Relaxed structures: P63/mmc V2AlC(10-10) on P42/mnm ZnF2(100)

2 cells of V2AlC(10-10) on 5 of ZnF2(100), with [1-210] along [01-1]; the film is strained by −0.1% and −2.6% in the plane and +0.9% along its normal. The learned potential PET-MAD placed the film on the substrate, for up to three pairs of terminations. DFT then relaxed up to 6 Å on each side of the interface, with the rest of the substrate held and the rest of the film rigid, and the same atoms of each slab alone.

The interface (20 Al, 20 C, 80 F, 40 V and 40 Zn atoms), relaxed in r2SCAN+rVV10:
200
Lattice="3.132 4.683 0 -9.3961 9.3659 0 0 0 46.08" pbc="T T F"
F -0.003 1.724 6.87
F -6.267 6.407 6.87
F -3.135 6.407 6.87
F -0.003 6.407 6.87
F -6.267 11.091 6.87
Zn -1.568 2.306 7.844
Zn -4.7 6.989 7.844
Zn -1.568 6.989 7.844
Zn -7.832 11.672 7.844
Zn -4.7 11.672 7.844
F -3.133 3.37 8.72
F -0.001 3.37 8.72
F -6.265 8.053 8.72
F -3.133 8.053 8.72
F -6.265 12.736 8.72
F -4.697 5.656 9.334
F -1.565 5.656 9.334
F 1.567 5.656 9.334
F -7.829 10.339 9.334
F -4.697 10.339 9.334
Zn 0.001 0.006 10.219
Zn -3.131 4.689 10.219
Zn 0.001 4.689 10.219
Zn -6.263 9.372 10.219
Zn -3.131 9.372 10.219
F -1.564 3.748 11.122
F 1.568 3.748 11.122
F -7.829 8.43 11.122
F -4.696 8.43 11.122
F -1.564 8.43 11.122
F 0 1.41 11.656
F -3.132 6.093 11.656
F 0 6.093 11.656
F -6.264 10.775 11.656
F -3.132 10.775 11.656
Zn -1.566 2.341 12.563
Zn 1.566 2.341 12.563
Zn -4.698 7.024 12.563
Zn -1.566 7.024 12.563
Zn -4.698 11.707 12.563
F -3.132 3.265 13.486
F 0 3.265 13.486
F -6.264 7.948 13.486
F -3.132 7.948 13.486
F -6.264 12.631 13.486
F -4.698 5.606 13.981
F -1.566 5.606 13.981
F 1.566 5.606 13.981
F -7.83 10.289 13.981
F -4.698 10.289 13.981
Zn 0 0 14.905
Zn -3.132 4.683 14.905
Zn 0 4.683 14.905
Zn -6.264 9.366 14.905
Zn -3.132 9.366 14.905
F -1.566 3.76 15.828
F 1.566 3.759 15.828
F -7.83 8.443 15.828
F -4.698 8.443 15.828
F -1.566 8.443 15.828
F 0 1.418 16.323
F -3.132 6.101 16.323
F 0 6.101 16.323
F -6.264 10.784 16.323
F -3.132 10.784 16.323
Zn -1.566 2.341 17.246
Zn 1.566 2.341 17.246
Zn -4.698 7.024 17.246
Zn -1.566 7.024 17.246
Zn -4.698 11.707 17.246
F -3.132 3.265 18.169
F 0 3.265 18.169
F -6.264 7.948 18.169
F -3.132 7.948 18.169
F -6.264 12.631 18.169
F -4.698 5.606 18.664
F -1.566 5.606 18.664
F 1.566 5.606 18.664
F -7.83 10.289 18.664
F -4.698 10.289 18.664
Zn 0 0 19.587
Zn -3.132 4.683 19.587
Zn 0 4.683 19.587
Zn -6.264 9.366 19.587
Zn -3.132 9.366 19.587
F 1.56 3.738 20.497
F -1.551 3.763 20.488
F -7.836 8.452 20.533
F -4.703 8.466 20.54
F -1.576 8.457 20.498
F 0.007 6.14 20.936
F -0.005 1.366 21.032
F -3.144 6.128 20.995
F -6.29 10.771 21.007
F -3.131 10.838 20.978
Zn -1.575 2.349 21.884
Zn -1.577 7.046 21.91
Zn -7.843 11.636 21.902
Zn -4.684 11.704 21.936
Zn -4.719 7.047 21.978
F 0.044 3.187 22.846
F -3.109 3.296 22.753
F -6.33 12.592 22.812
F -3.143 7.947 22.891
F -6.308 7.961 22.966
F -4.722 5.505 23.244
F -1.417 5.57 23.215
F 1.508 5.657 23.326
F -4.769 10.245 23.26
F -7.93 10.247 23.538
Zn 2.982 4.633 24.193
Zn -2.997 4.656 24.191
Zn -0.006 4.607 24.264
Zn -3.059 9.352 24.331
Zn -6.243 9.479 24.416
F -1.485 3.9 25.223
F -3.06 6.319 25.194
F -1.247 8.337 25.191
F -5.335 12.706 25.303
F 1.515 4.207 25.379
Al -6.174 6.536 26.297
Al -4.664 8.948 26.323
V -7.33 8.905 26.933
V -2.038 8.899 26.94
V -5.769 11.384 26.902
V -3.569 6.581 26.99
C -7.505 10.756 27.607
C -3.419 4.776 27.694
C -1.84 7.11 27.716
C -5.96 13.121 27.759
V 0.291 0.788 28.623
V 1.829 3.092 28.624
Al -5.46 7.778 28.646
Al -3.902 10.113 28.61
V -1.811 5.401 28.651
V -0.238 7.753 28.652
Al -0.767 3.086 29.441
V -4.438 5.446 29.429
Al 0.806 5.426 29.42
V -2.866 7.789 29.443
V -6.492 10.106 29.419
V -4.926 12.435 29.408
C -2.722 6.008 30.301
C -1.152 8.352 30.3
C -8.206 9.536 30.279
C -6.642 11.873 30.286
V 1.035 1.949 31.144
V -2.563 4.226 31.148
V 2.603 4.289 31.137
Al -6.251 6.6 31.094
V -0.995 6.567 31.147
Al -4.684 8.947 31.09
V -3.668 6.63 31.942
V -7.263 8.914 31.932
V -2.101 8.972 31.938
V -5.697 11.256 31.938
Al -1.548 1.915 31.97
Al 0.02 4.258 31.967
C -3.506 4.845 32.803
C -1.94 7.186 32.803
C -7.422 10.698 32.806
C -5.856 13.039 32.806
Al -5.461 7.772 33.61
Al -3.895 10.114 33.61
V 0.253 0.771 33.66
V 1.819 3.113 33.66
V -1.784 5.407 33.657
V -0.218 7.748 33.657
V -4.469 5.478 34.435
V -2.903 7.82 34.435
V -6.458 10.065 34.437
V -4.892 12.406 34.437
Al -0.761 3.09 34.48
Al 0.805 5.432 34.48
C -2.76 6.047 35.292
C -1.194 8.388 35.292
C -8.166 9.496 35.294
C -6.6 11.837 35.294
V -2.582 4.252 36.143
Al -6.242 6.602 36.101
V -1.016 6.593 36.143
Al -4.676 8.943 36.101
V 1.054 1.926 36.151
V 2.62 4.267 36.151
Al -1.541 1.92 36.923
Al 0.025 4.261 36.923
V -3.665 6.651 36.941
V -7.254 8.888 36.938
V -2.099 8.993 36.941
V -5.688 11.229 36.938
C -3.615 4.937 37.896
C -2.049 7.279 37.896
C -7.3 10.602 37.896
C -5.734 12.943 37.896
V 0.28 0.744 38.432
V 1.846 3.086 38.432
V -1.799 5.431 38.429
V -0.233 7.773 38.429
Al -0.761 3.091 39.264
Al 0.805 5.432 39.264

The strained slab of P63/mmc V2AlC(10-10) alone (20 Al, 20 C and 40 V atoms), relaxed in r2SCAN+rVV10:
80
Lattice="3.132 4.683 0 -9.3961 9.3659 0 0 0 26.88" pbc="T T F"
Al -6.271 6.593 6.824
Al -4.705 8.934 6.824
V -3.705 6.624 7.754
V -7.27 8.903 7.755
V -2.139 8.966 7.755
V -5.704 11.245 7.755
C -3.439 4.766 8.283
C -1.873 7.107 8.282
C -7.536 10.761 8.284
C -5.97 13.103 8.284
V 0.256 0.76 9.254
V 1.822 3.101 9.254
V -1.835 5.401 9.254
V -0.269 7.742 9.254
Al -5.488 7.763 9.306
Al -3.922 10.105 9.306
Al -0.79 3.08 10.059
V -4.451 5.434 10.076
Al 0.776 5.422 10.059
V -2.885 7.776 10.076
V -6.526 10.092 10.078
V -4.96 12.433 10.078
C -2.721 5.988 10.93
C -1.155 8.329 10.93
C -8.255 9.539 10.932
C -6.689 11.88 10.932
Al -6.271 6.593 11.735
Al -4.705 8.934 11.735
V 1 1.947 11.786
V -2.58 4.214 11.784
V 2.566 4.288 11.786
V -1.014 6.556 11.784
Al -1.573 1.91 12.612
Al -0.007 4.252 12.612
V -3.685 6.618 12.568
V -7.293 8.908 12.571
V -2.119 8.96 12.568
V -5.726 11.25 12.571
C -3.531 4.837 13.44
C -1.965 7.178 13.44
C -7.447 10.69 13.443
C -5.881 13.031 13.443
Al -5.486 7.764 14.247
Al -3.92 10.106 14.247
V 0.228 0.763 14.297
V 1.794 3.105 14.297
V -1.809 5.399 14.294
V -0.243 7.74 14.294
Al -0.785 3.082 15.117
Al 0.78 5.423 15.117
V -4.494 5.47 15.072
V -2.928 7.812 15.072
V -6.483 10.056 15.075
V -4.917 12.398 15.075
C -2.785 6.039 15.929
C -1.219 8.38 15.929
C -8.191 9.488 15.931
C -6.625 11.829 15.931
Al -6.267 6.594 16.738
Al -4.701 8.935 16.738
V 1.029 1.918 16.788
V -2.607 4.244 16.78
V 2.595 4.259 16.788
V -1.041 6.585 16.78
Al -1.566 1.911 17.56
Al 0 4.253 17.56
V -3.69 6.643 17.578
V -7.278 8.88 17.575
V -2.124 8.985 17.578
V -5.712 11.221 17.575
C -3.64 4.929 18.533
C -2.074 7.271 18.533
C -7.324 10.594 18.533
C -5.758 12.935 18.533
V 0.255 0.736 19.069
V 1.821 3.078 19.069
V -1.824 5.423 19.066
V -0.258 7.765 19.066
Al -0.786 3.082 19.901
Al 0.78 5.424 19.901
